Relaxed structures from a DFT study of the etch step (*N)2(*NH)TiF + HF(g) + H2O(g) → (*N)2TiF2···*NH2 + H2O(g) (HF adding across the Ti-N back bond (to *NH), with H2O as the proton's relay; Ti in place of the reacting Si atom) on β-Si3N4(0001) with 6.0 NH2 and 6.0 NH per nm²

They can include metastable forms, forms that only their symmetry keeps from distorting, and reference structures, such as a clean host or a free molecule. Many lattices were held, and may come from another functional. Learned potentials proposed many of the starting structures, and made any amorphous part.

A slab (2 F, 46 H, 68 N, 1 O, 44 Si and 1 Ti atoms), relaxed in r2SCAN+rVV10 with the first 60 atoms held:
162
Lattice="13.1581 0 0 -6.5791 11.3953 0 0 0 25" pbc="T T F"
H 10.907 0.976 6
H 6.859 1.361 6
H 1.971 1.461 6
H 4.328 4.775 6
H 0.28 5.159 6
H 8.55 5.26 6
H -2.251 8.573 6
H 6.859 8.958 6
H 1.971 9.058 6
H 4.546 1.866 6.36
H -0.657 2.727 6.36
H 9.269 3.005 6.359
H -2.033 5.664 6.36
H 5.922 6.525 6.36
H 2.689 6.803 6.359
H 4.546 9.463 6.36
H -0.657 10.323 6.36
H -3.89 10.602 6.359
N 8.772 0 7.197
Si 10.487 0.212 7.197
Si 7.731 1.379 7.197
Si 1.52 2.207 7.197
N -0.203 2.392 7.197
N 4.609 2.426 7.197
N 8.752 2.779 7.197
N 2.193 3.798 7.197
Si 3.908 4.011 7.197
Si 1.152 5.177 7.197
Si 8.099 6.006 7.197
N -1.97 6.225 7.197
N 6.376 6.191 7.197
N 2.173 6.577 7.197
N -4.386 7.597 7.197
Si -2.672 7.809 7.197
Si 7.731 8.975 7.197
Si 1.52 9.804 7.197
N -0.203 9.989 7.197
N 4.609 10.023 7.197
N -4.406 10.375 7.197
N 4.386 0 8.649
N 10.985 1.02 8.649
N 1.97 1.372 8.649
N 6.783 1.406 8.649
Si 5.059 1.591 8.649
Si -1.152 2.42 8.649
Si 9.251 3.586 8.649
N -2.193 3.799 8.649
N 4.406 4.818 8.649
N 0.203 5.205 8.649
N 8.549 5.171 8.649
Si -1.52 5.389 8.649
Si 5.427 6.218 8.649
Si 2.672 7.384 8.649
N 4.386 7.597 8.649
N -2.173 8.617 8.649
N 1.97 8.969 8.649
N 6.782 9.003 8.649
Si 5.059 9.188 8.649
Si -1.152 10.017 8.649
Si -3.908 11.183 8.649
N 8.768 0.015 10.132
Si 10.491 0.207 10.105
Si 7.73 1.403 10.109
Si 1.517 2.217 10.09
N -0.213 2.396 10.104
N 4.611 2.411 10.097
N 8.758 2.801 10.102
N 2.198 3.808 10.126
Si 3.917 4.003 10.107
Si 1.161 5.192 10.102
Si 8.082 6.001 10.102
N -1.96 6.209 10.094
N 6.357 6.189 10.096
N 2.177 6.6 10.107
N 8.77 7.585 10.128
Si -2.669 7.794 10.099
Si 7.735 8.969 10.098
Si 1.514 9.814 10.1
N -0.209 9.982 10.088
N 4.614 10.014 10.094
N -4.38 10.346 10.074
N 2.016 1.339 11.458
Si 5.047 1.562 11.547
N -2.169 8.598 11.548
Si -1.147 9.984 11.545
Si -3.891 11.164 11.512
N 10.981 1.013 11.562
N 6.777 1.443 11.568
Si -1.143 2.403 11.571
Si 9.254 3.613 11.561
N 4.419 4.792 11.57
N 0.218 5.208 11.555
N 8.541 5.187 11.559
Si -1.502 5.39 11.557
Si 5.414 6.208 11.562
Si 2.658 7.423 11.567
N 1.966 9.003 11.559
N 6.798 9.028 11.555
Si 5.077 9.188 11.556
N -2.178 11.36 11.621
N -2.181 3.797 11.668
N 4.381 7.6 11.657
N 4.397 2.376 12.915
N 8.741 2.748 12.947
N 6.438 6.249 12.927
N -2.029 6.265 12.927
N -0.151 9.998 12.932
N 4.568 10.061 12.935
N -4.45 10.412 12.948
Si 10.467 0.227 13.018
Si 7.714 1.383 13.026
N -0.129 2.345 12.968
Si 1.138 5.196 13.024
Si 8.132 6.049 13.01
N 2.105 6.602 12.966
Si -2.676 7.845 13.022
Si 7.718 9.007 13.029
Si 1.542 9.815 13.036
Si 3.923 4.027 13.06
N 8.759 0.024 13.172
Ti 1.732 2.062 13.191
N 2.222 3.899 13.226
N -4.382 7.645 13.172
H 9.477 2.743 13.649
H -2.443 5.646 13.624
H 6.096 6.918 13.619
H 4.173 9.426 13.629
H 2.754 6.693 13.743
H -3.755 10.445 13.692
H -0.559 10.589 13.652
H 4.614 1.893 13.781
H -0.693 2.523 13.798
N 6.716 1.373 14.442
H 5.566 4.929 14.406
N 8.692 5.221 14.424
N -2.223 8.728 14.431
N 6.723 8.9 14.432
N 10.933 1.077 14.467
H -0.519 4.495 14.527
N 4.603 4.625 14.51
N 0.181 5.229 14.491
N 2.107 9.072 14.471
H 8.353 4.279 14.569
H -0.336 6.1 14.575
H -1.241 8.866 14.626
H 6.065 9.648 14.599
H 11.876 0.912 14.8
F 2.103 1.384 14.833
H 6.313 2.245 14.764
H 1.922 8.135 14.787
H 4.108 5.345 15.029
H 7.091 0.862 15.229
H 10.287 0.927 15.232
H 2.34 9.677 15.243
H 8.616 5.763 15.276
H -2.735 8.488 15.269
H 7.22 8.664 15.281
H 1.189 4.784 15.771
F 3.01 6.684 15.995
H 2.418 3.886 16.148
H 2.57 5.823 16.298
O 1.879 4.61 16.493

A slab (2 F, 46 H, 68 N, 1 O, 44 Si and 1 Ti atoms), relaxed in r2SCAN+rVV10 with the first 60 atoms held:
162
Lattice="13.1581 0 0 -6.5791 11.3953 0 0 0 25" pbc="T T F"
H 10.907 0.976 6
H 6.859 1.361 6
H 1.971 1.461 6
H 4.328 4.775 6
H 0.28 5.159 6
H 8.55 5.26 6
H -2.251 8.573 6
H 6.859 8.958 6
H 1.971 9.058 6
H 4.546 1.866 6.36
H -0.657 2.727 6.36
H 9.269 3.005 6.359
H -2.033 5.664 6.36
H 5.922 6.525 6.36
H 2.689 6.803 6.359
H 4.546 9.463 6.36
H -0.657 10.323 6.36
H -3.89 10.602 6.359
N 8.772 0 7.197
Si 10.487 0.212 7.197
Si 7.731 1.379 7.197
Si 1.52 2.207 7.197
N -0.203 2.392 7.197
N 4.609 2.426 7.197
N 8.752 2.779 7.197
N 2.193 3.798 7.197
Si 3.908 4.011 7.197
Si 1.152 5.177 7.197
Si 8.099 6.006 7.197
N -1.97 6.225 7.197
N 6.376 6.191 7.197
N 2.173 6.577 7.197
N -4.386 7.597 7.197
Si -2.672 7.809 7.197
Si 7.731 8.975 7.197
Si 1.52 9.804 7.197
N -0.203 9.989 7.197
N 4.609 10.023 7.197
N -4.406 10.375 7.197
N 4.386 0 8.649
N 10.985 1.02 8.649
N 1.97 1.372 8.649
N 6.783 1.406 8.649
Si 5.059 1.591 8.649
Si -1.152 2.42 8.649
Si 9.251 3.586 8.649
N -2.193 3.799 8.649
N 4.406 4.818 8.649
N 0.203 5.205 8.649
N 8.549 5.171 8.649
Si -1.52 5.389 8.649
Si 5.427 6.218 8.649
Si 2.672 7.384 8.649
N 4.386 7.597 8.649
N -2.173 8.617 8.649
N 1.97 8.969 8.649
N 6.782 9.003 8.649
Si 5.059 9.188 8.649
Si -1.152 10.017 8.649
Si -3.908 11.183 8.649
N 8.771 0.015 10.136
Si 10.496 0.208 10.108
Si 7.732 1.403 10.109
Si 1.51 2.216 10.091
N -0.215 2.398 10.099
N 4.61 2.41 10.1
N 8.758 2.802 10.102
N 2.195 3.806 10.133
Si 3.912 4 10.103
Si 1.158 5.194 10.107
Si 8.087 5.999 10.103
N -1.96 6.211 10.095
N 6.362 6.187 10.093
N 2.182 6.596 10.099
N 8.77 7.586 10.131
Si -2.668 7.794 10.1
Si 7.734 8.97 10.099
Si 1.513 9.816 10.098
N -0.212 9.985 10.09
N 4.616 10.013 10.094
N -4.38 10.346 10.075
N 2 1.331 11.463
Si 5.416 6.21 11.548
Si -3.892 11.16 11.516
N 11.004 1.006 11.563
N 6.778 1.441 11.57
Si 5.052 1.565 11.551
Si -1.142 2.41 11.574
Si 9.256 3.608 11.566
N 4.418 4.795 11.563
N 0.219 5.227 11.564
N 8.541 5.184 11.562
Si -1.501 5.392 11.561
Si 2.665 7.419 11.554
N 4.388 7.6 11.647
N -2.174 8.598 11.553
N 1.96 8.992 11.551
N 6.798 9.032 11.559
Si 5.075 9.193 11.558
Si -1.15 9.985 11.551
N -2.181 11.365 11.632
N -2.18 3.801 11.66
N 4.405 2.391 12.923
N 8.754 2.739 12.949
N 6.435 6.224 12.919
N -2.018 6.265 12.936
N 2.153 6.578 12.946
N -0.152 9.997 12.936
N 4.546 10.046 12.944
Si 10.478 0.24 13.033
Si 7.728 1.375 13.022
N -0.118 2.402 12.963
Si 3.911 4.043 13.039
Si 1.133 5.207 13.039
Si 8.133 6.035 13.018
Si -2.676 7.84 13.029
Si 7.727 8.998 13.03
Si 1.542 9.813 13.024
N -4.45 10.408 12.954
N 8.766 0.009 13.169
Ti 1.726 2.069 13.184
N 2.218 3.896 13.233
N -4.385 7.634 13.175
H 9.519 2.655 13.625
H -0.443 3.094 13.649
H -2.416 5.632 13.63
H 2.892 6.563 13.646
H 4.058 9.416 13.585
H 6.011 6.784 13.651
H -3.735 10.416 13.682
H -0.546 10.606 13.65
H 4.599 1.886 13.783
N 10.906 1.156 14.421
N 6.721 1.357 14.438
N 0.132 5.119 14.438
N 8.678 5.218 14.428
N -2.245 8.738 14.432
N 2.115 9.007 14.433
H 11.89 1.382 14.498
N 4.467 4.848 14.454
N 6.805 9.025 14.492
H 5.888 9.459 14.456
H 8.454 4.245 14.57
H 5.459 4.992 14.582
H -0.548 5.849 14.593
H 1.783 8.078 14.643
H -1.269 8.882 14.643
H 6.342 2.25 14.731
F 2.102 1.388 14.859
H 6.804 8.207 15.085
H 7.175 0.926 15.235
H 10.618 0.714 15.292
H 4.013 4.557 15.31
H 0.616 4.87 15.291
H 8.737 5.741 15.29
H -2.784 8.54 15.264
H 2.241 9.568 15.265
H -5.874 10.316 15.677
H 1.12 0.38 15.981
O -5.915 11.014 16.377
H 5.771 10.991 16.658
F 4.809 10.82 16.778

A slab (2 F, 44 H, 68 N, 44 Si and 1 Ti atoms), relaxed in r2SCAN+rVV10 with the first 60 atoms held:
159
Lattice="13.1581 0 0 -6.5791 11.3953 0 0 0 25" pbc="T T F"
H 10.907 0.976 6
H 6.859 1.361 6
H 1.971 1.461 6
H 4.328 4.775 6
H 0.28 5.159 6
H 8.55 5.26 6
H -2.251 8.573 6
H 6.859 8.958 6
H 1.971 9.058 6
H 4.546 1.866 6.36
H -0.657 2.727 6.36
H 9.269 3.005 6.359
H -2.033 5.664 6.36
H 5.922 6.525 6.36
H 2.689 6.803 6.359
H 4.546 9.463 6.36
H -0.657 10.323 6.36
H -3.89 10.602 6.359
N 8.772 0 7.197
Si 10.487 0.212 7.197
Si 7.731 1.379 7.197
Si 1.52 2.207 7.197
N -0.203 2.392 7.197
N 4.609 2.426 7.197
N 8.752 2.779 7.197
N 2.193 3.798 7.197
Si 3.908 4.011 7.197
Si 1.152 5.177 7.197
Si 8.099 6.006 7.197
N -1.97 6.225 7.197
N 6.376 6.191 7.197
N 2.173 6.577 7.197
N -4.386 7.597 7.197
Si -2.672 7.809 7.197
Si 7.731 8.975 7.197
Si 1.52 9.804 7.197
N -0.203 9.989 7.197
N 4.609 10.023 7.197
N -4.406 10.375 7.197
N 4.386 0 8.649
N 10.985 1.02 8.649
N 1.97 1.372 8.649
N 6.783 1.406 8.649
Si 5.059 1.591 8.649
Si -1.152 2.42 8.649
Si 9.251 3.586 8.649
N -2.193 3.799 8.649
N 4.406 4.818 8.649
N 0.203 5.205 8.649
N 8.549 5.171 8.649
Si -1.52 5.389 8.649
Si 5.427 6.218 8.649
Si 2.672 7.384 8.649
N 4.386 7.597 8.649
N -2.173 8.617 8.649
N 1.97 8.969 8.649
N 6.782 9.003 8.649
Si 5.059 9.188 8.649
Si -1.152 10.017 8.649
Si -3.908 11.183 8.649
Si 10.502 0.197 10.108
Si 7.744 1.382 10.096
Si 1.512 2.199 10.13
N -0.221 2.402 10.105
N 4.62 2.418 10.089
N 8.753 2.793 10.092
N 2.193 3.791 10.139
Si 3.91 4.001 10.103
Si 1.158 5.18 10.104
Si 8.075 6.007 10.099
N -1.951 6.226 10.088
N 6.352 6.185 10.098
N 2.174 6.587 10.093
N 8.77 7.589 10.126
Si -2.669 7.804 10.1
Si 7.739 8.977 10.1
Si 1.51 9.801 10.102
N -0.213 9.987 10.091
N 4.626 10.011 10.096
N -4.378 10.359 10.082
N 2.204 11.392 10.13
N 6.808 1.407 11.546
Si 5.092 1.593 11.541
Si -1.215 2.444 11.517
Si 9.218 3.621 11.545
Si -1.507 5.406 11.547
Si -3.889 11.171 11.532
N 4.402 0.004 11.631
N 11 1.001 11.579
N 1.936 1.323 11.555
N 10.93 3.831 11.601
N 4.376 4.81 11.561
N 0.214 5.182 11.564
N 8.508 5.188 11.56
Si 5.403 6.199 11.562
Si 2.668 7.394 11.554
N 4.386 7.597 11.639
N -2.177 8.61 11.552
N 1.951 8.966 11.555
N 6.806 9.024 11.558
Si 5.086 9.178 11.553
Si -1.157 10.005 11.551
N 4.621 2.485 12.903
N 8.751 2.726 12.926
N 6.408 6.231 12.944
N -2.028 6.265 12.925
N 2.181 6.504 12.93
N -0.158 10.003 12.936
N 4.577 10.04 12.931
Si 10.462 0.19 13.035
Si 7.722 1.361 13.014
N -0.307 2.534 13.011
Si 3.87 4.008 13.026
Si 1.167 5.133 13.025
Si 8.103 6.036 13.018
Si -2.686 7.843 13.022
Si 7.725 9 13.034
Si 1.534 9.794 13.02
N -4.411 10.376 12.95
N 2.161 3.738 13.247
N -4.392 7.623 13.177
N 2.181 11.39 13.164
Ti 1.669 1.848 13.397
H -0.401 3.472 13.431
H -2.435 5.631 13.613
H 2.935 6.467 13.619
H 6.062 6.91 13.624
H 4.227 9.404 13.647
H -0.519 10.657 13.629
H 4.381 1.866 13.674
H -0.864 1.985 13.678
H 9.449 2.807 13.659
H -3.723 10.418 13.701
N 6.751 1.304 14.436
N 4.316 4.907 14.433
N 0.12 5.094 14.399
N 8.665 5.191 14.423
N -2.236 8.721 14.431
N 6.73 8.921 14.443
N 2.1 8.97 14.422
N 10.955 0.971 14.495
H -0.531 5.855 14.531
F 0.595 0.876 14.607
F 2.99 1.368 14.607
H 8.261 4.28 14.593
H 5.296 5.123 14.559
H 1.792 8.022 14.584
H -1.26 8.909 14.604
H 6.181 9.752 14.623
H 6.125 2.063 14.661
H 11.849 0.732 14.917
H 10.253 1.165 15.192
H 7.186 0.918 15.261
H 3.896 4.566 15.288
H 0.547 4.792 15.264
H 8.644 5.75 15.267
H -2.737 8.493 15.278
H 7.266 8.691 15.272
H 2.126 9.512 15.275
